Relaxed surfaces of AgBi4S7 (Cm)

Miller indices refer to the conventional cell with roughly a = 13.3 Å, b = 4.0 Å, c = 11.9 Å, beta = 105.1°. A slab's termination, or an adsorbate's site, needn't be the most stable one. Unless it was free, the lattice is the bulk crystal's, which may come from another functional.

A (001) slab (1 Ag, 4 Bi and 7 S atoms), relaxed in RPBE with the first 7 atoms held:
12
Lattice="4.0919 0 0 -2.046 6.7755 0 0 0 24.1885" pbc="T T F"
S 0 1.256 5.958
Bi 2.046 2.92 6.776
S 0 4.923 7.688
Bi 2.046 6.717 8.377
S 2.046 1.839 9.12
S 2.046 5.805 11.273
Bi 0 3.958 11.681
S 2.046 2.113 12.801
Ag 0 0.09 13.533
S 0 4.961 14.088
Bi 2.046 3.004 15.205
S 0 1.271 15.734

A (001) slab (1 Ag, 4 Bi and 7 S atoms), relaxed in RPBE with the first 7 atoms held:
12
Lattice="4.0919 0 0 -2.046 6.7755 0 0 0 24.1885" pbc="T T F"
S 0 1.28 5.961
Bi 2.046 3.014 6.489
S 0 4.969 7.604
Ag 0 0.096 8.159
S 2.046 2.13 8.897
Bi 0 3.958 10.007
S 2.046 5.805 10.416
S 2.046 2.092 12.484
Bi 0 0.151 13.25
S 0 5.21 14.055
Bi 2.046 3.146 14.842
S 0 1.494 15.657

A (001) slab with H added as an adsorbate (2 Ag, 8 Bi, 1 H and 14 S atoms), relaxed in RPBE with the first 14 atoms held:
25
Lattice="2.046 6.7755 0 -8.1839 0 0 0 0 24.1885" pbc="T T F"
S -4.092 1.256 5.958
S 0 1.256 5.958
Bi -6.138 2.92 6.776
Bi -2.046 2.92 6.776
S -4.092 4.923 7.688
S 0 4.923 7.688
Bi -6.138 6.717 8.377
Bi -2.046 6.717 8.377
S -6.138 1.839 9.12
S -2.046 1.839 9.12
S -6.138 5.805 11.273
S -2.046 5.805 11.273
Bi -4.092 3.958 11.681
Bi 0 3.958 11.681
S -2.03 2.161 12.821
S -6.16 2.087 12.886
Ag -0.092 0.142 13.541
Ag -3.999 0.168 13.525
S -0.001 4.93 14.106
S -4.092 4.916 14.172
Bi -2.027 3.079 15.213
Bi -5.874 3.209 15.152
S -4.046 1.346 15.782
S -0.166 1.102 15.934
H -1.149 0.376 16.521

A (001) slab with H added as an adsorbate (2 Ag, 8 Bi, 1 H and 14 S atoms), relaxed in RPBE with the first 14 atoms held:
25
Lattice="2.046 6.7755 0 -8.1839 0 0 0 0 24.1885" pbc="T T F"
S -4.092 1.28 5.961
S 0 1.28 5.961
Bi -6.138 3.014 6.489
Bi -2.046 3.014 6.489
S -4.092 4.969 7.604
S 0 4.969 7.604
Ag -4.092 0.096 8.159
Ag 0 0.096 8.159
S -6.138 2.13 8.897
S -2.046 2.13 8.897
Bi -4.092 3.958 10.007
Bi 0 3.958 10.007
S -6.138 5.805 10.416
S -2.046 5.805 10.416
S -6.089 1.743 12.626
S -1.897 1.733 12.597
Bi -2.131 6.525 13.098
Bi -6.034 6.66 13.103
S -3.951 4.713 13.878
S 0.067 4.769 14.145
Bi -2.085 2.686 14.983
Bi -6.058 2.588 15.115
H 0.046 5.461 15.313
S -4.031 1.012 15.814
S 0.078 1.069 15.805

A (001) slab with H added as an adsorbate (2 Ag, 8 Bi, 1 H and 14 S atoms), relaxed in RPBE with the first 14 atoms held:
25
Lattice="2.046 6.7755 0 -8.1839 0 0 0 0 24.1885" pbc="T T F"
S -4.092 1.28 5.961
S 0 1.28 5.961
Bi -6.138 3.014 6.489
Bi -2.046 3.014 6.489
S -4.092 4.969 7.604
S 0 4.969 7.604
Ag -4.092 0.096 8.159
Ag 0 0.096 8.159
S -6.138 2.13 8.897
S -2.046 2.13 8.897
Bi -4.092 3.958 10.007
Bi 0 3.958 10.007
S -6.138 5.805 10.416
S -2.046 5.805 10.416
S -5.973 1.732 12.645
S -2.006 1.733 12.672
H -4.012 4.017 13.074
Bi 1.958 6.498 13.119
Bi -1.958 6.65 13.138
S 0.165 4.673 13.896
S -4.036 4.781 14.195
Bi -6.203 2.671 15.041
Bi -1.977 2.544 15.176
S -4.016 1.017 15.827
S 0.055 0.968 15.837

A (001) slab (2 Ag, 8 Bi and 14 S atoms), relaxed in RPBE with the first 14 atoms held:
24
Lattice="2.046 6.7755 0 -8.1839 0 0 0 0 24.1885" pbc="T T F"
S -4.092 1.28 5.961
S 0 1.28 5.961
Bi -6.138 3.014 6.489
Bi -2.046 3.014 6.489
S -4.092 4.969 7.604
S 0 4.969 7.604
Ag -4.092 0.096 8.159
Ag 0 0.096 8.159
S -6.138 2.13 8.897
S -2.046 2.13 8.897
Bi -4.092 3.958 10.007
Bi 0 3.958 10.007
S -6.138 5.805 10.416
S -2.046 5.805 10.416
S -6.104 2.063 12.482
S -2.026 2.065 12.484
Bi -4.078 0.135 13.247
Bi 0.02 0.118 13.251
S -4.078 5.181 14.031
S 0.036 5.165 14.017
Bi -6.119 3.123 14.836
Bi -2.027 3.105 14.846
S -4.065 1.463 15.661
S 0.019 1.469 15.658

A (001) slab with N added as an adsorbate (2 Ag, 8 Bi, 1 N and 14 S atoms), relaxed in RPBE with the first 14 atoms held:
25
Lattice="2.046 6.7755 0 -8.1839 0 0 0 0 24.1885" pbc="T T F"
S -4.092 1.256 5.958
S 0 1.256 5.958
Bi -6.138 2.92 6.776
Bi -2.046 2.92 6.776
S -4.092 4.923 7.688
S 0 4.923 7.688
Bi -6.138 6.717 8.377
Bi -2.046 6.717 8.377
S -6.138 1.839 9.12
S -2.046 1.839 9.12
S -6.138 5.805 11.273
S -2.046 5.805 11.273
Bi -4.092 3.958 11.681
Bi 0 3.958 11.681
S -6.082 2.208 12.949
S -2.231 2.026 12.988
Ag -4.191 0.069 13.549
Ag -0.016 0.257 13.534
S -4.027 5.049 14.104
S -0.047 4.956 14.164
Bi -2.068 3.222 15.238
Bi -6.316 3.256 15.278
S 0.008 1.462 15.843
S -4.21 0.522 15.967
N -4.154 2.078 16.162

A (001) slab with N added as an adsorbate (2 Ag, 8 Bi, 1 N and 14 S atoms), relaxed in RPBE with the first 14 atoms held:
25
Lattice="2.046 6.7755 0 -8.1839 0 0 0 0 24.1885" pbc="T T F"
S -4.092 1.256 5.958
S 0 1.256 5.958
Bi -6.138 2.92 6.776
Bi -2.046 2.92 6.776
S -4.092 4.923 7.688
S 0 4.923 7.688
Bi -6.138 6.717 8.377
Bi -2.046 6.717 8.377
S -6.138 1.839 9.12
S -2.046 1.839 9.12
S -6.138 5.805 11.273
S -2.046 5.805 11.273
Bi -4.092 3.958 11.681
Bi 0 3.958 11.681
S -2.063 2.192 12.799
S -6.428 1.946 13.069
Ag -0.158 0.099 13.564
Ag -4.129 0.155 13.58
S 0.094 5.042 14.107
S -4.113 4.884 14.177
Bi -2.24 3.164 15.148
Bi -6.098 3.07 15.357
S -4.048 1.402 15.862
S -0.459 0.782 15.983
N -7.349 1.418 16.561

A (001) slab (2 Ag, 8 Bi and 14 S atoms), relaxed in RPBE with the first 14 atoms held:
24
Lattice="2.046 6.7755 0 -8.1839 0 0 0 0 24.1885" pbc="T T F"
S -4.092 1.256 5.958
S 0 1.256 5.958
Bi -6.138 2.92 6.776
Bi -2.046 2.92 6.776
S -4.092 4.923 7.688
S 0 4.923 7.688
Bi -6.138 6.717 8.377
Bi -2.046 6.717 8.377
S -6.138 1.839 9.12
S -2.046 1.839 9.12
S -6.138 5.805 11.273
S -2.046 5.805 11.273
Bi -4.092 3.958 11.681
Bi 0 3.958 11.681
S -6.147 2.112 12.801
S -2.055 2.109 12.803
Ag -4.094 0.097 13.531
Ag -0.007 0.094 13.536
S -4.091 4.954 14.091
S -0.001 4.95 14.092
Bi -6.152 3.001 15.206
Bi -2.058 3.003 15.207
S -4.097 1.267 15.739
S -0.009 1.268 15.744

A (001) slab with O added as an adsorbate (2 Ag, 8 Bi, 1 O and 14 S atoms), relaxed in RPBE with the first 14 atoms held:
25
Lattice="2.046 6.7755 0 -8.1839 0 0 0 0 24.1885" pbc="T T F"
S -4.092 1.256 5.958
S 0 1.256 5.958
Bi -6.138 2.92 6.776
Bi -2.046 2.92 6.776
S -4.092 4.923 7.688
S 0 4.923 7.688
Bi -6.138 6.717 8.377
Bi -2.046 6.717 8.377
S -6.138 1.839 9.12
S -2.046 1.839 9.12
S -6.138 5.805 11.273
S -2.046 5.805 11.273
Bi -4.092 3.958 11.681
Bi 0 3.958 11.681
S -6.066 2.305 12.87
S -2.174 2.074 12.991
Ag -3.983 0.144 13.518
Ag -0.18 0.057 13.559
S -4.052 5.532 13.907
S -0.097 4.759 14.178
O -4.017 4.614 15.166
Bi -6.208 2.85 15.38
Bi -1.989 2.851 15.451
S -4.127 1.123 15.846
S 0.01 1.101 15.877

A (001) slab with O added as an adsorbate (2 Ag, 8 Bi, 1 O and 14 S atoms), relaxed in RPBE with the first 14 atoms held:
25
Lattice="2.046 6.7755 0 -8.1839 0 0 0 0 24.1885" pbc="T T F"
S -4.092 1.256 5.958
S 0 1.256 5.958
Bi -6.138 2.92 6.776
Bi -2.046 2.92 6.776
S -4.092 4.923 7.688
S 0 4.923 7.688
Bi -6.138 6.717 8.377
Bi -2.046 6.717 8.377
S -6.138 1.839 9.12
S -2.046 1.839 9.12
S -6.138 5.805 11.273
S -2.046 5.805 11.273
Bi -4.092 3.958 11.681
Bi 0 3.958 11.681
S -2.058 2.194 12.779
S -6.396 1.935 13.05
Ag -4.086 0.123 13.576
Ag -0.073 0.083 13.552
S 0.102 5.063 14.065
S -4.117 4.843 14.151
Bi -2.115 2.989 15.213
Bi -6.013 3.125 15.303
S -4.054 1.352 15.83
S -0.472 0.806 15.893
O -7.393 1.531 16.518

A (001) slab with CO added as an adsorbate (2 Ag, 8 Bi, 1 C, 1 O and 14 S atoms), relaxed in RPBE with the first 14 atoms held:
26
Lattice="2.046 6.7755 0 -8.1839 0 0 0 0 24.1885" pbc="T T F"
S -4.092 1.256 5.958
S 0 1.256 5.958
Bi -6.138 2.92 6.776
Bi -2.046 2.92 6.776
S -4.092 4.923 7.688
S 0 4.923 7.688
Bi -6.138 6.717 8.377
Bi -2.046 6.717 8.377
S -6.138 1.839 9.12
S -2.046 1.839 9.12
S -6.138 5.805 11.273
S -2.046 5.805 11.273
Bi -4.092 3.958 11.681
Bi 0 3.958 11.681
S -6.141 2.111 12.805
S -2.048 2.111 12.802
Ag -4.097 0.093 13.534
Ag -0.002 0.093 13.532
S -4.09 4.958 14.088
S 0.003 4.958 14.087
Bi -6.148 3.008 15.209
Bi -2.054 3.003 15.206
S -4.092 1.271 15.739
S -0.003 1.269 15.736
C 0.767 5.233 18.627
O 0.581 6.006 19.442

A (001) slab with CO added as an adsorbate (2 Ag, 8 Bi, 1 C, 1 O and 14 S atoms), relaxed in RPBE with the first 14 atoms held:
26
Lattice="2.046 6.7755 0 -8.1839 0 0 0 0 24.1885" pbc="T T F"
S -4.092 1.28 5.961
S 0 1.28 5.961
Bi -6.138 3.014 6.489
Bi -2.046 3.014 6.489
S -4.092 4.969 7.604
S 0 4.969 7.604
Ag -4.092 0.096 8.159
Ag 0 0.096 8.159
S -6.138 2.13 8.897
S -2.046 2.13 8.897
Bi -4.092 3.958 10.007
Bi 0 3.958 10.007
S -6.138 5.805 10.416
S -2.046 5.805 10.416
S -6.139 2.081 12.489
S -2.045 2.082 12.478
Bi -4.095 0.149 13.249
Bi 0.003 0.147 13.245
S -4.091 5.198 14.039
S 0 5.196 14.039
Bi -2.046 3.141 14.832
Bi -6.14 3.142 14.85
S -4.089 1.486 15.658
S -0.003 1.486 15.658
C -6.227 4.862 18.371
O -6.271 5.504 19.31

A (010) slab with Bi4S4 beyond the crystal's formula (5 Ag, 24 Bi and 39 S atoms), relaxed in r2SCAN+rVV10:
68
Lattice="11.7616 0 0 3.4654 12.5571 0 0 0 26.3848" pbc="T T F"
S 8.799 5.732 7.235
S 2.783 7.935 7.212
Bi 12.531 9.433 7.481
Bi 6.316 5.024 7.65
S 0.943 1.785 8.98
S 13.822 11.007 9.076
S 10.62 11.841 9.116
Bi 8.821 7.356 9.227
S 11.651 7.721 9.204
Bi 4.089 9.306 9.167
Ag 1.995 6.235 9.286
S 6.047 7.025 9.271
Bi 10.684 3.315 9.377
S 7.143 3.364 9.359
S 3.744 4.521 9.359
Bi 8.178 11.325 9.487
Bi 2.348 2.916 10.959
Ag 0.212 0.048 11.069
S 4.403 0.762 11.078
Bi 7.138 1.188 11.147
S 9.922 1.544 11.13
S 12.1 4.681 11.114
S 2.805 8.093 11.082
S 8.844 5.644 11.173
S 5.409 10.884 11.209
Bi 5.755 4.999 11.282
S 8.83 9.632 11.322
Bi 12.351 9.65 11.292
S 0.908 1.66 13.192
S 6.971 3.184 13.192
Bi 10.649 3.263 13.192
S 3.624 4.526 13.192
Ag 1.911 6.251 13.192
S 6.086 7.101 13.192
Bi 8.723 7.368 13.192
S 11.76 7.822 13.192
Bi 4.272 9.462 13.192
S 13.834 11.02 13.192
Bi 7.855 11.384 13.192
S 10.563 11.913 13.192
Bi 5.755 4.999 15.102
S 8.83 9.632 15.063
Bi 12.351 9.65 15.093
Bi 7.138 1.188 15.238
S 8.844 5.644 15.212
S 5.409 10.884 15.176
Ag 0.212 0.048 15.316
S 4.403 0.762 15.307
S 9.922 1.544 15.255
S 12.1 4.681 15.27
S 2.805 8.093 15.303
Bi 2.348 2.916 15.426
Bi 8.178 11.325 16.898
Bi 10.684 3.315 17.008
S 7.143 3.364 17.026
S 3.744 4.521 17.026
Ag 1.995 6.235 17.099
S 6.047 7.025 17.114
Bi 8.821 7.356 17.158
S 11.651 7.721 17.181
Bi 4.089 9.306 17.218
S 13.822 11.007 17.308
S 10.62 11.841 17.269
S 0.943 1.785 17.404
Bi 6.316 5.024 18.735
Bi 12.531 9.433 18.904
S 8.799 5.732 19.15
S 2.783 7.935 19.173

A (010) slab with Ag2Bi4S6 beyond the crystal's formula (7 Ag, 24 Bi and 41 S atoms), relaxed in r2SCAN+rVV10:
72
Lattice="11.7616 0 0 3.4654 12.5571 0 0 0 26.3848" pbc="T T F"
S 9.834 1.614 7.21
S 9.095 5.669 7.256
Bi 7.363 1.247 7.407
Bi 6.612 5.219 7.567
S 5.443 11.57 7.736
Ag 11.681 0.296 8.431
S 0.989 2.481 8.472
S 13.907 10.817 8.902
Bi 4.283 9.494 9.047
S 10.551 11.917 9.045
S 11.812 7.762 9.058
S 7.133 3.189 9.162
Bi 10.382 3.462 9.211
S 6.249 6.979 9.309
Bi 9.208 7.367 9.304
S 3.718 4.615 9.43
Ag 1.829 6.151 9.461
Bi 7.563 11.319 9.521
Bi 2.244 2.888 10.819
S 9.944 1.545 10.98
S 4.405 0.736 11.149
Bi 12.376 9.459 11.066
S 5.401 10.776 11.07
Bi 7.179 1.162 11.245
S 8.942 5.576 11.167
S 2.823 8.015 11.157
S 12.128 4.63 11.256
S 8.973 9.565 11.258
Bi 5.636 5.069 11.357
Ag 3.498 12.445 11.387
S 0.975 1.598 13.192
S 7.06 3.127 13.192
Bi 10.729 3.247 13.192
S 3.671 4.455 13.192
Ag 1.788 6.096 13.192
S 6.048 7.031 13.192
Bi 8.935 7.371 13.192
S 11.7 7.82 13.192
Bi 4.046 9.226 13.192
S 13.879 10.984 13.192
Bi 8.124 11.239 13.192
S 10.707 11.833 13.192
Bi 5.636 5.069 15.028
Ag 3.498 12.445 14.998
Bi 7.179 1.162 15.14
S 12.128 4.63 15.129
S 8.973 9.565 15.126
S 4.405 0.736 15.236
S 8.942 5.576 15.218
S 2.823 8.015 15.228
Bi 12.376 9.459 15.319
S 5.401 10.776 15.314
S 9.944 1.545 15.404
Bi 2.244 2.888 15.566
Ag 1.829 6.151 16.924
Bi 7.563 11.319 16.863
S 3.718 4.615 16.954
S 6.249 6.979 17.076
Bi 9.208 7.367 17.081
S 7.133 3.189 17.223
Bi 10.382 3.462 17.174
S 11.812 7.762 17.326
Bi 4.283 9.494 17.338
S 10.551 11.917 17.34
S 13.907 10.817 17.483
S 0.989 2.481 17.913
Ag 11.681 0.296 17.954
S 5.443 11.57 18.649
Bi 6.612 5.219 18.818
Bi 7.363 1.247 18.978
S 9.095 5.669 19.129
S 9.834 1.614 19.174

A (010) slab with Bi10S12 beyond the crystal's formula (4 Ag, 26 Bi and 40 S atoms), relaxed in r2SCAN+rVV10:
70
Lattice="11.7616 0 0 3.4654 12.5571 0 0 0 28.3723" pbc="T T F"
Bi 6.525 1.223 7.446
S 4.058 0.954 7.629
S 7.075 3.069 9.131
S 10.428 11.812 9.078
S 1.029 1.892 9.152
Bi 8.505 7.887 9.182
Bi 4.09 9.418 9.186
S 13.87 11.055 9.154
S 6.103 7.137 9.339
Bi 7.79 11.575 9.434
Bi 10.68 3.337 9.521
S 2.748 7.876 10.752
Ag 0.225 0.034 11.005
Bi 2.329 3.131 11.045
S 8.886 5.566 10.991
Bi 12.629 9.706 11.024
S 5.357 10.695 11.036
S 12.071 4.843 11.095
Bi 6.354 5.228 11.147
Bi 7.162 1.271 11.207
S 8.964 9.359 11.183
S 9.922 1.598 11.266
S 4.329 0.789 11.398
S 1.119 1.862 12.978
S 13.931 10.879 12.995
S 10.699 11.709 13.139
S 7.279 3.111 13.235
S 6.329 6.99 13.19
Bi 9.149 7.384 13.224
S 11.898 7.761 13.207
Bi 4.242 9.226 13.18
Bi 8.003 11.381 13.333
Bi 10.562 3.352 13.358
Ag 1.967 6.195 13.4
S 3.715 4.54 13.492
S 5.447 10.818 14.88
Bi 6.27 5.103 15.039
Bi 12.294 9.63 15.014
Ag 3.7 12.473 14.973
Bi 7.416 1.106 15.149
S 9.012 9.39 15.137
S 4.596 0.711 15.182
S 10.165 1.483 15.165
Bi 2.51 2.948 15.193
S 8.966 5.431 15.233
S 12.198 4.6 15.378
S 2.852 8.14 15.394
S 6.062 7.068 16.975
S 11.655 7.876 17.106
S 7.231 3.081 17.189
Bi 8.895 7.55 17.165
Bi 8.086 11.507 17.225
Bi 10.896 3.428 17.348
S 3.624 4.416 17.337
Bi 4.062 9.41 17.327
S 13.804 11.121 17.277
Ag 1.958 6.313 17.367
S 10.618 11.844 17.382
S 1.015 1.598 17.62
Bi 6.057 5.297 18.938
Bi 12.413 9.616 18.851
S 4.371 0.858 19.033
Bi 6.772 1.608 19.191
Bi 2.357 3.139 19.186
S 12.137 4.777 19.219
S 2.762 8.171 19.221
S 8.808 9.348 19.242
S 8.695 5.534 19.295
S 5.791 7.232 20.744
Bi 8.258 7.502 20.926

A (010) slab with Bi6S6 beyond the crystal's formula (5 Ag, 26 Bi and 41 S atoms), relaxed in r2SCAN+rVV10:
72
Lattice="11.7616 0 0 3.4654 12.5571 0 0 0 26.3848" pbc="T T F"
S 12.162 4.738 7.108
S 9.012 5.74 7.144
Bi 6.643 1.072 7.271
Bi 2.391 3.179 7.326
S 4.194 0.637 7.366
Bi 6.552 5.241 7.396
S 7.084 3.132 8.846
S 0.987 1.681 8.925
Bi 10.83 3.542 9.016
S 11.737 7.977 8.987
S 3.573 4.592 9.12
Bi 9.178 7.534 9.108
S 6.156 7.014 9.184
Bi 3.927 9.353 9.197
S 13.845 11.022 9.192
S 10.584 11.967 9.164
Ag 13.477 6.276 9.328
Bi 7.871 11.406 9.456
S 5.377 10.783 10.793
S 8.949 5.66 11.001
Bi 12.351 9.641 11.017
S 9.853 1.601 11.143
S 12.084 4.644 11.065
S 4.341 0.682 11.231
Bi 7.238 1.353 11.227
Bi 2.373 2.984 11.198
S 2.836 8.018 11.181
Ag 3.461 12.496 11.171
Bi 6.306 5.284 11.255
S 9.126 9.565 11.284
S 0.921 1.659 13.192
Bi 10.47 3.211 13.192
S 7.293 3.376 13.192
S 3.561 4.454 13.192
Ag 1.803 6.138 13.192
S 6.217 7.065 13.192
Bi 9.185 7.548 13.192
S 11.805 7.803 13.192
Bi 4.125 9.426 13.192
S 13.929 11.019 13.192
Bi 8.158 11.321 13.192
S 10.727 12.029 13.192
Bi 6.306 5.284 15.13
S 9.126 9.565 15.101
S 4.341 0.682 15.154
Bi 7.238 1.353 15.157
S 9.853 1.601 15.242
Bi 2.373 2.984 15.187
S 2.836 8.018 15.203
Ag 3.461 12.496 15.214
S 12.084 4.644 15.32
S 8.949 5.66 15.384
Bi 12.351 9.641 15.368
S 5.377 10.783 15.592
Bi 7.871 11.406 16.929
Ag 13.477 6.276 17.057
S 6.156 7.014 17.201
Bi 3.927 9.353 17.187
S 13.845 11.022 17.193
S 10.584 11.967 17.221
S 3.573 4.592 17.265
Bi 9.178 7.534 17.277
Bi 10.83 3.542 17.369
S 11.737 7.977 17.398
S 0.987 1.681 17.459
S 7.084 3.132 17.539
S 4.194 0.637 19.019
Bi 6.552 5.241 18.989
Bi 6.643 1.072 19.114
Bi 2.391 3.179 19.059
S 9.012 5.74 19.24
S 12.162 4.738 19.276
